Relaxed structures: Pnnm Pd2B(010) on P42/mnm MgSb2O6(100)

3 cells of Pd2B(010) on 1 of MgSb2O6(100), with [100] along [010]; the film is strained by −1.1% and −1.7% in the plane and +2.1% along its normal. The learned potential PET-MAD placed the film on the substrate, for up to three pairs of terminations. DFT then relaxed up to 6 Å on each side of the interface, with the rest of the substrate held and the rest of the film rigid, and the same atoms of each slab alone.

The interface (15 B, 8 Mg, 48 O, 30 Pd and 16 Sb atoms), relaxed in r2SCAN+rVV10:
117
Lattice="4.6503 0 0 0 9.2538 0 0 0 44.8" pbc="T T F"
O 2.917 2.961 6.712
O 2.921 6.292 6.712
O 3.145 0 6.842
Mg 2.368 4.627 7.686
Sb 2.409 1.557 7.82
Sb 2.41 7.695 7.82
O 1.311 0 8.546
O 1.269 3.017 8.657
O 1.268 6.237 8.656
O 3.679 1.556 9.296
O 3.696 4.627 9.262
O 3.677 7.698 9.298
Sb 4.636 3.082 10.148
Sb 4.635 6.173 10.147
Mg 0.024 0 10.175
O 0.886 4.628 11.025
O 0.942 1.589 11.058
O 0.942 7.665 11.058
O 3.221 0.001 11.613
O 3.256 3.043 11.575
O 3.256 6.211 11.576
Sb 2.325 1.55 12.491
Mg 2.325 4.627 12.491
Sb 2.325 7.703 12.491
O 1.437 0 13.379
O 1.404 3.041 13.412
O 1.404 6.212 13.412
O 3.729 1.585 13.895
O 3.762 4.627 13.928
O 3.729 7.668 13.895
Mg 0 0 14.816
Sb 0 3.076 14.816
Sb 0 6.177 14.816
O 0.921 1.585 15.737
O 0.888 4.627 15.704
O 0.921 7.668 15.737
O 3.246 3.041 16.22
O 3.246 6.212 16.22
O 3.213 0 16.253
Sb 2.325 1.55 17.141
Mg 2.325 4.627 17.141
Sb 2.325 7.703 17.141
O 1.437 0 18.03
O 1.404 3.041 18.062
O 1.404 6.212 18.062
O 3.729 1.585 18.546
O 3.729 7.668 18.546
O 3.762 4.627 18.578
Mg 0 0 19.466
Sb 0 3.076 19.466
Sb 0 6.177 19.466
O 0.906 1.601 20.407
O 0.882 4.627 20.365
O 0.906 7.652 20.406
O 3.182 0 20.832
O 3.23 3.051 20.863
O 3.23 6.203 20.863
Sb 2.348 1.548 21.77
Mg 2.298 4.627 21.849
Sb 2.348 7.706 21.77
O 1.478 0 22.634
O 1.462 2.975 22.833
O 1.462 6.279 22.833
O 3.773 1.487 23.145
O 3.948 4.627 23.068
O 3.773 7.767 23.145
Mg 0.144 0 24.003
Sb 4.56 3.044 24.135
Sb 4.56 6.21 24.135
O 1.33 4.627 25.073
O 1.091 1.363 25.191
O 1.091 7.891 25.191
B 1.805 1.507 26.297
B 1.908 4.627 26.267
B 1.805 7.748 26.297
Pd 3.377 0.001 26.483
Pd 3.339 3.018 26.453
Pd 3.339 6.237 26.453
Pd 1.128 0.001 27.904
Pd 1.11 3.089 27.852
Pd 1.11 6.166 27.852
Pd 3.343 4.628 28.74
Pd 3.343 1.551 28.781
Pd 3.343 7.705 28.781
B 4.461 0.001 29.546
B 4.467 3.092 29.534
B 4.466 6.163 29.534
Pd 0.957 1.55 30.399
Pd 0.948 4.628 30.401
Pd 0.957 7.705 30.399
Pd 3.288 0.001 31.338
Pd 3.284 3.089 31.325
Pd 3.284 6.167 31.325
B 2.145 1.543 32.151
B 2.145 4.628 32.151
B 2.145 7.713 32.151
Pd 0.985 0 32.972
Pd 0.985 3.084 32.972
Pd 0.985 6.169 32.972
Pd 3.315 1.542 33.941
Pd 3.315 4.627 33.941
Pd 3.315 7.712 33.941
B 4.463 0 34.771
B 4.463 3.085 34.771
B 4.463 6.169 34.771
Pd 0.998 1.543 35.535
Pd 0.998 4.627 35.535
Pd 0.998 7.712 35.535
Pd 3.332 0.001 36.599
Pd 3.332 3.085 36.599
Pd 3.332 6.17 36.599
B 2.16 1.542 37.385
B 2.16 4.627 37.385
B 2.16 7.711 37.385
Pd 1 -0.001 38.032
Pd 1 3.084 38.032
Pd 1 6.169 38.032

The strained slab of Pnnm Pd2B(010) alone (15 B and 30 Pd atoms), relaxed in r2SCAN+rVV10:
45
Lattice="4.6503 0 0 0 9.2538 0 0 0 25.6" pbc="T T F"
Pd 3.441 0.002 6.967
Pd 3.441 3.086 6.967
Pd 3.441 6.171 6.967
B 2.248 1.544 7.58
B 2.248 4.629 7.58
B 2.248 7.713 7.58
Pd 1.107 0.002 8.388
Pd 1.107 3.087 8.388
Pd 1.107 6.171 8.388
Pd 3.434 1.545 9.4
Pd 3.434 4.629 9.4
Pd 3.434 7.714 9.4
B 4.597 0.002 10.2
B 4.597 3.087 10.2
B 4.597 6.171 10.2
Pd 1.115 1.545 11.001
Pd 1.115 4.629 11.001
Pd 1.115 7.714 11
Pd 3.434 0.003 11.982
Pd 3.434 3.087 11.982
Pd 3.434 6.172 11.982
B 2.275 1.545 12.791
B 2.275 4.63 12.791
B 2.275 7.714 12.791
Pd 1.114 0.002 13.612
Pd 1.114 3.086 13.612
Pd 1.114 6.171 13.612
Pd 3.445 1.544 14.58
Pd 3.445 4.629 14.58
Pd 3.445 7.713 14.58
B 4.592 0.002 15.41
B 4.592 3.086 15.41
B 4.592 6.171 15.41
Pd 1.128 1.545 16.175
Pd 1.128 4.629 16.175
Pd 1.128 7.714 16.175
Pd 3.462 0.002 17.238
Pd 3.462 3.087 17.238
Pd 3.462 6.171 17.238
B 2.29 1.544 18.024
B 2.29 4.628 18.024
B 2.29 7.713 18.024
Pd 1.13 0.001 18.672
Pd 1.13 3.086 18.672
Pd 1.13 6.17 18.672
